Relaxed structures from a DFT study of an O vacancy near the interface of HfO2 on GaN(0001)

They can include metastable forms and reference structures, such as a clean host or a free molecule. Learned potentials proposed many of the starting structures, and made any amorphous part.

A periodic cell (Ga75H4Hf36N75O72, charge +2), relaxed in r2SCAN:
262
Lattice="11.4785 0 0 -0.4415 11.47 0 0.3635 -0.1144 23.3649" pbc="T T T"
N 8.916 2.635 0.05
N 5.752 3.452 0.045
N 6.718 0.45 0.061
N 0.589 1.674 0.124
N 2.554 4.051 0.133
N 10.948 4.757 0.144
N 4.855 6.437 0.143
N 10.265 7.891 0.069
N 0.995 10.29 0.097
N 1.834 7.073 0.239
N 7.012 8.658 0.197
N 4.156 9.377 0.182
N 3.651 1.032 0.314
N 7.997 5.668 0.262
N 9.333 10.969 0.289
Ga 0.537 8.475 0.733
Ga 8.836 9.107 0.7
Ga 8.478 0.879 0.788
Ga 5.384 1.678 0.83
Ga 10.7 2.955 0.804
Ga 7.526 3.826 0.78
Ga 4.358 4.62 0.75
Ga 9.817 6.14 0.831
Ga 5.84 10.108 0.836
Ga 2.795 10.642 0.757
Ga 2.244 2.257 0.909
Ga 1.218 5.296 0.852
Ga -0.333 11.459 0.939
Ga 6.635 6.886 0.968
Ga 3.551 7.668 0.959
N 8.45 0.793 2.745
N 7.551 3.846 2.748
N 4.424 4.611 2.735
N 0.49 8.431 2.722
N 8.869 9.169 2.705
N 2.719 10.705 2.745
N 0.052 -0.01 2.843
N 5.361 1.577 2.77
N 2.254 2.293 2.832
N 10.652 3.033 2.779
N 1.328 5.349 2.796
N 9.751 6.134 2.785
N 5.809 10.005 2.787
N 6.647 6.888 2.861
N 3.561 7.662 2.863
Ga 6.689 0.308 3.421
Ga 3.597 1.015 3.408
Ga 8.877 2.567 3.414
Ga 5.776 3.364 3.401
Ga 2.675 4.094 3.424
Ga 11.051 4.83 3.43
Ga 7.997 5.613 3.445
Ga 1.769 7.141 3.424
Ga 10.198 7.927 3.392
Ga 7.121 8.702 3.416
Ga 4.042 9.463 3.425
Ga 0.96 10.184 3.416
Ga 9.299 10.943 3.398
Ga 0.482 1.783 3.46
Ga 4.873 6.366 3.454
N 6.672 0.267 5.369
N 3.58 1.018 5.363
N 0.472 1.785 5.4
N 8.863 2.555 5.381
N 5.776 3.336 5.356
N 2.678 4.09 5.378
N 11.055 4.842 5.391
N 7.975 5.612 5.398
N 4.885 6.376 5.393
N 1.781 7.135 5.386
N 10.18 7.909 5.361
N 7.106 8.673 5.377
N 4.024 9.433 5.376
N 0.924 10.186 5.372
N 9.3 10.947 5.358
Ga 11.507 -0.01 5.997
Ga 8.438 0.758 6.009
Ga 5.348 1.544 5.984
Ga 2.248 2.294 5.993
Ga 10.628 3.061 6.033
Ga 7.536 3.826 6.025
Ga 4.446 4.594 6.007
Ga 1.343 5.349 6.026
Ga 9.741 6.131 6.022
Ga 6.647 6.896 6.027
Ga 3.556 7.65 6.007
Ga 0.455 8.409 6.019
Ga 8.865 9.175 6.036
Ga 5.786 9.948 6.009
Ga 2.69 10.699 5.994
N 5.355 1.531 7.934
N 2.247 2.288 7.944
N 4.447 4.593 7.949
N 2.676 10.683 7.941
N 11.498 -0.005 7.953
N 8.439 0.734 7.968
N 10.63 3.054 8.003
N 7.528 3.812 7.998
N 1.335 5.337 8.001
N 9.715 6.122 7.988
N 6.628 6.894 7.998
N 3.55 7.634 7.969
N 0.43 8.397 7.981
N 8.855 9.168 8.009
N 5.775 9.934 7.967
Ga 3.586 1.005 8.523
Ga 6.664 0.246 8.579
Ga 0.494 1.76 8.593
Ga 8.86 2.511 8.581
Ga 5.734 3.314 8.6
Ga 2.703 4.065 8.584
Ga 11.027 4.857 8.627
Ga 7.948 5.617 8.611
Ga 4.862 6.356 8.627
Ga 1.777 7.141 8.586
Ga 4.008 9.419 8.578
Ga 0.897 10.191 8.563
Ga 10.151 7.885 8.675
Ga 7.089 8.675 8.652
Ga 9.321 10.941 8.653
N 3.618 0.987 10.442
N 6.674 0.24 10.535
N 2.737 4.051 10.535
N 1.755 7.139 10.548
N 3.999 9.414 10.542
N 0.888 10.191 10.504
N 0.523 1.759 10.574
N 8.861 2.48 10.559
N 5.707 3.32 10.566
N 10.982 4.862 10.626
N 7.886 5.603 10.586
N 4.827 6.348 10.613
N 7.07 8.683 10.635
N 9.343 10.935 10.635
N 10.128 7.858 10.669
Ga 7.501 3.763 11.016
Ga 2.344 2.256 11.085
Ga 10.644 3.031 11.074
Ga 1.351 5.291 11.061
Ga 0.431 8.436 11.127
Ga 2.662 10.709 11.051
Ga 8.415 0.682 11.186
Ga 5.346 1.512 11.15
Ga 6.577 6.915 11.193
Ga 3.514 7.653 11.152
Ga 5.73 9.98 11.201
Ga 11.554 -0.027 11.278
Ga 4.432 4.586 11.364
Ga 9.602 6.101 11.352
Ga 8.843 9.17 11.379
O 1.692 5.251 12.828
O 2.555 2.094 12.941
O 10.651 2.785 12.948
O 7.547 3.576 12.885
H 8.826 9.236 12.935
O 2.588 10.862 12.868
O 5.38 1.377 12.96
O 0.67 8.562 13.001
O 8.343 0.626 13.143
O 6.248 6.926 13.129
O 3.465 7.739 13.079
O 5.589 10.055 13.1
O 0.38 0.013 13.159
O 8.928 6.08 13.168
O 4.813 4.663 13.354
Hf 1.63 6.923 13.78
Hf 0.822 1.904 13.916
Hf 8.91 2.447 13.931
Hf 6.887 5.128 13.989
Hf 3.971 0.738 14.088
Hf 5.159 8.38 14.07
Hf 1.276 10.091 14.332
O 11.454 5.964 14.689
Hf 7.04 11.116 14.744
O 6.918 9.051 14.919
O 8.773 4.143 15.041
O 1.635 3.297 15.149
Hf 9.526 6.208 15.093
O 3.184 10.336 15.141
O 1.965 0.754 15.195
Hf 3.974 4.351 15.232
O 2.616 5.902 15.287
O 10.478 1.868 15.392
O 1.488 8.202 15.491
O 5.663 0.299 15.556
O 7.834 1.686 15.611
O 4.167 2.34 15.578
O 6.031 4.163 15.607
O 7.478 6.416 15.662
O -0.088 10.136 15.806
O 4.414 8.281 16.023
O 8.622 10.676 15.956
Hf 0.778 4.808 16.203
O 9.735 7.908 16.285
Hf 10.762 0.142 16.675
Hf 7.787 8.671 16.684
Hf 6.061 2.09 16.785
O 10.043 5.165 16.791
Hf 9.368 3.082 16.926
O 4.589 5.612 16.924
Hf 2.959 7.146 16.915
Hf 4.264 10.316 16.854
Hf 2.533 1.995 16.963
O 2.608 4.149 17.107
O 6.31 10.077 17.132
Hf 0.077 8.547 17.176
Hf 6.668 5.444 17.43
O 0.85 6.454 17.399
O 11.455 3.526 17.521
O 7.488 3.461 17.56
O 3.596 0.374 17.726
O 0.901 1.121 17.657
O 2.129 8.873 17.85
O 9.827 1.427 18.038
O 6.748 7.446 17.996
O 4.404 2.684 18.17
O 10.683 10.175 18.172
O 6.204 0.822 18.327
O 8.489 5.874 18.664
O 8.262 9.421 18.656
Hf 3.707 4.591 18.822
Hf 10.468 5.634 18.769
O 4.511 9.758 18.844
O 3.177 6.611 18.883
O 10.786 7.621 19.07
Hf 11.543 2.294 19.204
O 5.749 4.857 19.189
Hf 6.474 10.452 19.171
O 2 3.175 19.377
O 10.059 3.753 19.531
Hf 4.384 0.976 19.671
Hf 2.935 8.818 19.716
Hf 7.891 7.494 19.803
Hf 9.734 10.404 19.924
O 11.467 0.543 20.302
O 8.436 0.088 20.398
O 2.521 10.649 20.399
O 6.509 8.882 20.503
O 5.811 -0.037 20.737
O 5.579 2.4 20.692
O 1.524 7.87 20.911
O 9.157 8.635 20.93
O 3.873 4.629 20.965
O 1.308 5.237 21.04
O 9.986 5.926 20.953
O 4.101 7.783 21.039
O 2.885 1.522 21.123
Hf 6.096 4.327 21.146
O 7.919 3.389 21.197
O 6.865 6.369 21.197
O 11.275 9.79 21.16
O 11.556 2.872 21.263
Hf 10.976 7.748 21.273
Hf 7.179 1.279 21.466
Hf 2.023 3.369 21.521
Hf 9.925 3.963 21.623
Hf 2.741 6.4 21.645
Hf 1.07 11.351 21.563
Hf 5.776 8.017 22.129
H 8.224 5.791 22.639
H 9.765 10.894 22.64
H 3.975 1.022 22.663

A periodic cell (Ga75H4Hf36N75O72, charge +1, net moment 1 μB), relaxed in r2SCAN:
262
Lattice="11.4785 0 0 -0.4415 11.47 0 0.3635 -0.1144 23.3649" pbc="T T T"
N 6.714 0.425 0.081
N 8.936 2.598 0.054
N 5.774 3.373 0.059
N 2.559 3.983 0.101
N 10.969 4.722 0.131
N 4.878 6.389 0.121
N 10.25 7.871 0.087
N 0.991 10.253 0.114
N 0.567 1.594 0.161
N 1.828 7.026 0.166
N 7.002 8.644 0.207
N 4.156 9.348 0.217
N 8.003 5.64 0.264
N 9.325 10.929 0.324
N 3.66 0.978 0.361
Ga 4.369 4.568 0.719
Ga 0.544 8.433 0.715
Ga 8.821 9.078 0.728
Ga 8.477 0.843 0.789
Ga 10.722 2.909 0.807
Ga 7.541 3.79 0.775
Ga 1.247 5.258 0.81
Ga 9.83 6.109 0.822
Ga 2.788 10.598 0.778
Ga 5.385 1.625 0.873
Ga 2.238 2.203 0.894
Ga 6.63 6.863 0.946
Ga 3.546 7.607 0.917
Ga 5.84 10.088 0.854
Ga -0.342 11.393 0.982
N 7.567 3.813 2.746
N 4.436 4.573 2.714
N 0.504 8.393 2.713
N 8.876 9.135 2.724
N 8.46 0.76 2.753
N 5.37 1.539 2.803
N 2.259 2.258 2.828
N 10.667 3 2.777
N 1.347 5.315 2.766
N 9.77 6.1 2.777
N 6.657 6.857 2.848
N 3.568 7.623 2.834
N 5.817 9.976 2.802
N 2.721 10.666 2.766
N -0.383 11.416 2.88
Ga 6.704 0.273 3.438
Ga 3.6 0.98 3.413
Ga 8.893 2.533 3.409
Ga 5.788 3.334 3.394
Ga 2.688 4.058 3.406
Ga 11.074 4.797 3.413
Ga 8.012 5.586 3.428
Ga 4.882 6.332 3.433
Ga 1.783 7.103 3.41
Ga 10.214 7.895 3.388
Ga 7.125 8.666 3.418
Ga 4.05 9.421 3.419
Ga 0.971 10.14 3.433
Ga 9.301 10.91 3.417
Ga 0.494 1.748 3.464
N 5.793 3.308 5.347
N 6.691 0.236 5.382
N 3.592 0.988 5.365
N 0.486 1.757 5.405
N 8.89 2.522 5.372
N 2.695 4.063 5.366
N 11.081 4.812 5.375
N 8.001 5.589 5.38
N 4.9 6.353 5.377
N 1.798 7.108 5.374
N 10.202 7.887 5.358
N 7.122 8.647 5.375
N 4.04 9.405 5.376
N 0.941 10.155 5.388
N 9.313 10.918 5.375
Ga 8.454 0.735 6.02
Ga 5.362 1.513 5.977
Ga 2.264 2.268 5.985
Ga 10.647 3.038 6.035
Ga 7.562 3.798 5.993
Ga 4.465 4.572 5.992
Ga 1.363 5.326 6.016
Ga 9.772 6.105 6.004
Ga 6.668 6.87 6.011
Ga 3.569 7.625 6.004
Ga 0.477 8.377 6.027
Ga 8.877 9.143 6.042
Ga 5.803 9.916 6.018
Ga 2.71 10.672 6.002
Ga 11.081 11.431 6.004
N 5.37 1.5 7.923
N 2.263 2.269 7.934
N 7.568 3.785 7.944
N 4.476 4.577 7.935
N 11.516 -0.026 7.962
N 8.456 0.717 7.976
N 10.655 3.041 8.012
N 1.363 5.325 7.991
N 9.769 6.104 7.962
N 6.663 6.87 7.973
N 3.563 7.625 7.968
N 0.462 8.375 7.99
N 8.869 9.142 8.012
N 5.798 9.905 7.976
N 2.7 10.672 7.953
Ga 3.602 0.998 8.531
Ga 5.788 3.287 8.544
Ga 2.724 4.048 8.55
Ga 6.68 0.22 8.588
Ga 0.515 1.743 8.593
Ga 8.878 2.499 8.588
Ga 11.065 4.845 8.641
Ga 7.998 5.585 8.558
Ga 4.897 6.359 8.602
Ga 1.802 7.118 8.609
Ga 4.031 9.406 8.595
Ga 0.922 10.172 8.569
Ga 10.174 7.867 8.672
Ga 7.106 8.637 8.683
Ga 9.332 10.917 8.655
N 6.683 0.223 10.543
N 3.62 1.006 10.459
N 5.787 3.29 10.483
N 2.766 4.037 10.493
N 8.005 5.554 10.479
N 0.915 10.177 10.51
N 0.547 1.746 10.577
N 8.883 2.472 10.567
N 4.855 6.375 10.569
N 1.775 7.113 10.596
N 4.018 9.42 10.558
N 9.349 10.918 10.629
N 11.062 4.853 10.663
N 10.153 7.858 10.652
N 7.078 8.636 10.667
Ga 7.541 3.788 11.041
Ga 5.37 1.517 11.138
Ga 2.345 2.268 11.101
Ga 10.665 3.019 11.074
Ga 1.425 5.266 11.091
Ga 0.44 8.431 11.141
Ga 2.687 10.715 11.063
Ga 8.429 0.674 11.184
Ga 4.522 4.575 11.163
Ga 3.548 7.658 11.18
Ga 11.558 -0.046 11.251
Ga 9.639 6.102 11.343
Ga 6.659 6.797 11.261
Ga 5.759 9.958 11.252
Ga 8.848 9.145 11.388
O 5.274 1.513 12.946
O 10.638 2.782 12.937
O 7.537 3.69 12.915
O 1.943 5.181 12.899
H 8.846 9.252 12.941
O 2.521 11.011 12.858
O 2.463 2.414 13.024
O 0.588 8.582 13.024
O 0.336 0 13.134
O 8.318 0.662 13.125
O 4.772 4.515 13.065
O 9.013 6.19 13.143
O 3.295 7.908 13.06
O 5.553 10.204 13.121
Hf 1.571 6.978 13.842
O 5.688 6.959 13.771
Hf 8.846 2.528 13.891
Hf 0.652 1.803 14.021
Hf 6.621 5.26 14.011
Hf 3.984 0.772 14.158
Hf 3.19 4.083 14.194
Hf 4.851 8.629 14.251
Hf 1.291 10.117 14.328
O 11.47 5.948 14.678
Hf 6.981 11.199 14.722
O 6.767 9.159 14.96
O 1.993 0.71 15.11
O 8.999 4.125 15.082
Hf 9.495 6.222 15.079
O 3.306 10.284 15.051
O 1.456 3.298 15.246
O 2.67 5.827 15.255
O 10.486 1.774 15.358
O 1.558 8.219 15.445
O 3.985 2.513 15.455
O 5.599 0.449 15.56
O 7.809 1.764 15.567
O 6.018 4.239 15.637
O 7.532 6.418 15.662
O -0.058 10.149 15.82
O 8.585 10.71 15.912
O 4.34 8.39 16.244
Hf 0.716 4.897 16.328
O 9.719 7.971 16.255
Hf 7.782 8.793 16.629
Hf 10.74 0.13 16.71
Hf 5.975 2.309 16.67
Hf 9.345 3.113 16.924
O 10.038 5.268 16.888
Hf 4.236 10.44 16.93
Hf 2.974 7.091 16.962
Hf 2.515 2.221 17.068
O 4.646 5.83 17.225
Hf 0.052 8.577 17.217
O 6.262 10.206 17.157
O 2.421 4.387 17.358
Hf 6.648 5.516 17.384
O 0.837 6.597 17.385
O 0.868 1.16 17.549
O 7.494 3.521 17.546
O 11.398 3.524 17.542
O 3.546 0.528 17.709
O 6.794 7.546 17.928
O 2.077 8.925 17.854
O 9.797 1.415 18.039
O 4.438 2.868 18.073
O 10.651 10.188 18.216
O 6.103 0.944 18.297
O 8.199 9.558 18.657
Hf 3.825 4.765 18.803
O 8.43 5.902 18.8
Hf 10.372 5.655 18.883
O 4.449 9.88 18.887
O 3.096 6.735 19.016
O 10.695 7.648 19.098
Hf 11.532 2.252 19.185
O 5.862 4.921 19.24
Hf 6.414 10.616 19.18
O 2.135 2.733 19.283
Hf 4.349 1.177 19.628
O 10.062 3.722 19.59
Hf 7.8 7.626 19.737
Hf 2.874 8.907 19.708
Hf 9.653 10.475 19.953
O 11.418 0.561 20.307
O 8.375 0.191 20.436
O 2.355 10.69 20.38
O 6.425 8.993 20.497
O 5.734 0.11 20.739
O 5.565 2.539 20.66
O 1.399 5.138 20.74
O 1.409 7.909 20.893
O 9.071 8.69 20.925
O 3.919 4.7 20.954
O 10.08 5.898 21.055
O 4.029 7.884 21.096
Hf 6.142 4.444 21.154
O 6.861 6.487 21.195
O 2.965 1.5 21.3
O 11.67 2.873 21.255
O 7.932 3.453 21.251
Hf 10.885 7.825 21.287
O 11.154 9.864 21.262
Hf 2.138 3.353 21.441
Hf 7.11 1.383 21.516
Hf 2.663 6.442 21.492
Hf 1.455 -0.07 21.62
Hf 9.987 3.926 21.657
Hf 5.757 8.057 22.11
H 8.269 5.763 22.638
H 3.984 0.961 22.707
H 9.791 10.822 22.678

A periodic cell (Ga75H4Hf36N75O72, charge +2), relaxed in HSE06:
262
Lattice="11.4785 0 0 -0.4415 11.47 0 0.3635 -0.1144 23.3649" pbc="T T T"
N 6.716 0.444 0.076
N 8.944 2.619 0.081
N 5.766 3.415 0.072
N 2.562 4.012 0.109
N 10.966 4.736 0.148
N 4.868 6.424 0.143
N 10.255 7.88 0.073
N 0.995 10.269 0.112
N 0.576 1.63 0.177
N 1.83 7.043 0.203
N 7.007 8.659 0.211
N 4.157 9.366 0.218
N 8.001 5.656 0.272
N 9.331 10.948 0.323
N 3.661 1.004 0.368
Ga 4.367 4.598 0.74
Ga 0.537 8.45 0.723
Ga 8.832 9.092 0.725
Ga 8.481 0.862 0.796
Ga 10.726 2.93 0.835
Ga 7.538 3.809 0.786
Ga 1.24 5.269 0.832
Ga 9.827 6.126 0.829
Ga 2.791 10.623 0.784
Ga 5.387 1.655 0.866
Ga 2.242 2.225 0.912
Ga 3.547 7.638 0.945
Ga 5.842 10.104 0.858
Ga 6.634 6.88 0.96
Ga -0.335 11.423 0.974
N 4.43 4.596 2.732
N 0.496 8.411 2.721
N 8.874 9.152 2.725
N 8.456 0.779 2.758
N 5.369 1.561 2.801
N 2.258 2.28 2.841
N 10.662 3.02 2.8
N 7.561 3.832 2.756
N 1.339 5.332 2.784
N 9.764 6.119 2.784
N 5.814 9.994 2.804
N 2.718 10.685 2.769
N 6.654 6.875 2.86
N 3.564 7.644 2.855
N -0.384 11.436 2.876
Ga 6.699 0.293 3.435
Ga 3.6 1 3.413
Ga 8.885 2.552 3.418
Ga 5.784 3.353 3.401
Ga 2.683 4.078 3.418
Ga 11.064 4.818 3.427
Ga 8.007 5.604 3.438
Ga 4.879 6.353 3.445
Ga 1.776 7.122 3.416
Ga 10.207 7.91 3.395
Ga 7.123 8.686 3.419
Ga 4.046 9.443 3.426
Ga 0.965 10.159 3.431
Ga 9.301 10.928 3.412
Ga 0.491 1.764 3.468
N 6.682 0.254 5.381
N 3.585 1.005 5.367
N 0.478 1.773 5.41
N 8.876 2.542 5.386
N 5.787 3.326 5.359
N 2.686 4.08 5.377
N 11.067 4.832 5.392
N 7.99 5.605 5.393
N 4.894 6.37 5.389
N 1.79 7.124 5.381
N 10.191 7.898 5.369
N 7.114 8.665 5.38
N 4.032 9.422 5.381
N 0.932 10.17 5.388
N 9.306 10.936 5.373
Ga 11.514 -0.023 5.999
Ga 8.445 0.749 6.013
Ga 5.354 1.529 5.975
Ga 2.256 2.283 5.983
Ga 10.638 3.053 6.033
Ga 7.553 3.82 6.01
Ga 4.457 4.588 5.993
Ga 1.353 5.342 6.017
Ga 9.753 6.119 6.022
Ga 6.661 6.888 6.014
Ga 3.561 7.641 6.002
Ga 0.468 8.393 6.024
Ga 8.871 9.162 6.037
Ga 5.793 9.935 6.014
Ga 2.7 10.689 5.997
N 5.358 1.515 7.924
N 2.253 2.281 7.935
N 4.463 4.59 7.939
N 2.687 10.683 7.948
N 11.505 -0.012 7.959
N 8.442 0.731 7.973
N 10.643 3.053 8.013
N 7.554 3.812 7.977
N 1.347 5.335 7.995
N 9.735 6.111 7.994
N 6.65 6.892 7.984
N 3.552 7.635 7.97
N 0.45 8.385 7.991
N 8.862 9.16 8.01
N 5.782 9.925 7.976
Ga 3.59 1.007 8.522
Ga 5.767 3.297 8.545
Ga 2.711 4.059 8.542
Ga 6.667 0.239 8.581
Ga 0.504 1.755 8.583
Ga 8.868 2.508 8.577
Ga 11.05 4.853 8.635
Ga 7.963 5.614 8.603
Ga 4.884 6.369 8.589
Ga 1.79 7.127 8.598
Ga 4.014 9.418 8.584
Ga 0.909 10.185 8.558
Ga 9.322 10.936 8.645
Ga 10.163 7.881 8.666
Ga 7.097 8.667 8.658
N 6.668 0.239 10.543
N 3.604 1.008 10.451
N 5.761 3.293 10.49
N 2.758 4.047 10.491
N 0.9 10.186 10.499
N 0.534 1.76 10.571
N 8.868 2.48 10.558
N 7.91 5.605 10.577
N 4.857 6.376 10.563
N 1.77 7.11 10.591
N 10.147 7.862 10.647
N 7.073 8.68 10.647
N 3.997 9.421 10.553
N 9.337 10.938 10.623
N 11.037 4.859 10.657
Ga 7.521 3.773 11.013
Ga 5.344 1.519 11.141
Ga 2.335 2.273 11.078
Ga 10.648 3.026 11.065
Ga 1.407 5.266 11.083
Ga 0.44 8.434 11.117
Ga 2.667 10.722 11.06
Ga 11.549 -0.033 11.238
Ga 8.411 0.68 11.188
Ga 4.507 4.583 11.166
Ga 6.598 6.907 11.212
Ga 3.537 7.652 11.16
Ga 5.733 9.981 11.218
Ga 9.631 6.11 11.342
Ga 8.856 9.166 11.366
O 5.252 1.463 12.944
O 10.612 2.777 12.928
O 7.529 3.606 12.889
O 1.946 5.16 12.887
H 8.865 9.232 12.923
O 2.514 11.002 12.857
O 2.464 2.412 13.008
O 0.684 8.57 12.985
O 0.322 0.017 13.12
O 8.288 0.633 13.149
O 4.818 4.561 13.092
O 9.038 6.131 13.132
O 6.205 6.889 13.141
O 3.462 7.741 13.074
O 5.548 10.08 13.113
Hf 1.619 6.967 13.829
Hf 8.865 2.461 13.912
Hf 0.661 1.823 13.99
Hf 6.75 5.07 14.053
Hf 5.165 8.384 14.081
Hf 3.954 0.758 14.174
Hf 3.198 4.062 14.178
Hf 1.279 10.12 14.319
O 0.007 5.953 14.667
Hf 6.989 11.163 14.788
O 6.932 9.085 14.894
O 8.834 4.136 15.044
O 1.935 0.735 15.11
Hf 9.509 6.215 15.061
O 3.184 10.346 15.112
O 1.455 3.31 15.226
O 2.7 5.8 15.233
O 10.472 1.822 15.356
O 3.975 2.498 15.449
O 1.56 8.207 15.415
O 5.587 0.421 15.546
O 7.815 1.721 15.591
O 6.014 4.195 15.649
O 7.487 6.393 15.6
O -0.063 10.122 15.815
O 8.618 10.718 15.942
O 4.418 8.31 15.992
Hf 0.739 4.891 16.321
O 9.74 7.94 16.251
Hf 7.84 8.79 16.649
Hf 10.79 0.13 16.712
Hf 5.977 2.255 16.703
O 10.03 5.233 16.826
Hf 9.342 3.095 16.919
Hf 3.031 7.091 16.894
Hf 4.203 10.367 16.868
Hf 2.545 2.209 17.075
O 6.266 10.185 17.055
O 4.672 5.815 17.203
Hf 0.097 8.545 17.192
O 2.446 4.348 17.34
O 0.915 6.598 17.319
Hf 6.663 5.49 17.387
O 7.499 3.49 17.543
O 0.876 1.192 17.555
O 11.387 3.595 17.617
O 3.589 0.506 17.699
O 2.187 8.924 17.77
O 6.827 7.523 17.904
O 9.822 1.424 18.021
O 4.448 2.844 18.083
O 10.668 10.165 18.197
O 6.144 0.921 18.297
O 8.198 9.545 18.639
Hf 3.832 4.766 18.8
O 8.436 5.88 18.779
O 4.493 9.787 18.819
Hf 10.36 5.589 18.876
O 3.125 6.73 18.954
O 10.794 7.574 19.06
Hf 6.41 10.579 19.134
Hf 11.535 2.251 19.205
O 5.869 4.901 19.229
O 2.142 2.738 19.303
Hf 4.354 1.151 19.631
O 10.033 3.683 19.622
Hf 2.913 8.838 19.679
Hf 7.772 7.591 19.75
Hf 9.671 10.444 19.938
O 11.431 0.537 20.305
O 2.384 10.633 20.344
O 8.383 0.143 20.415
O 6.438 8.969 20.494
O 5.743 0.062 20.696
O 5.572 2.495 20.67
O 1.446 5.128 20.805
O 3.948 4.68 20.949
O 1.461 7.87 20.898
O 9.111 8.629 20.854
O 10.099 5.868 21.025
O 4.054 7.843 21.084
Hf 6.148 4.4 21.157
O 6.854 6.46 21.21
O 11.174 9.823 21.227
O 2.968 1.454 21.286
O 11.673 2.871 21.258
O 7.929 3.398 21.267
Hf 10.927 7.782 21.257
Hf 7.124 1.331 21.487
Hf 2.145 3.33 21.456
Hf 2.704 6.419 21.567
Hf 1.048 11.344 21.586
Hf 9.988 3.906 21.683
Hf 5.761 8.058 22.131
H 8.255 5.779 22.649
H 3.968 0.986 22.717
H 9.793 10.853 22.679
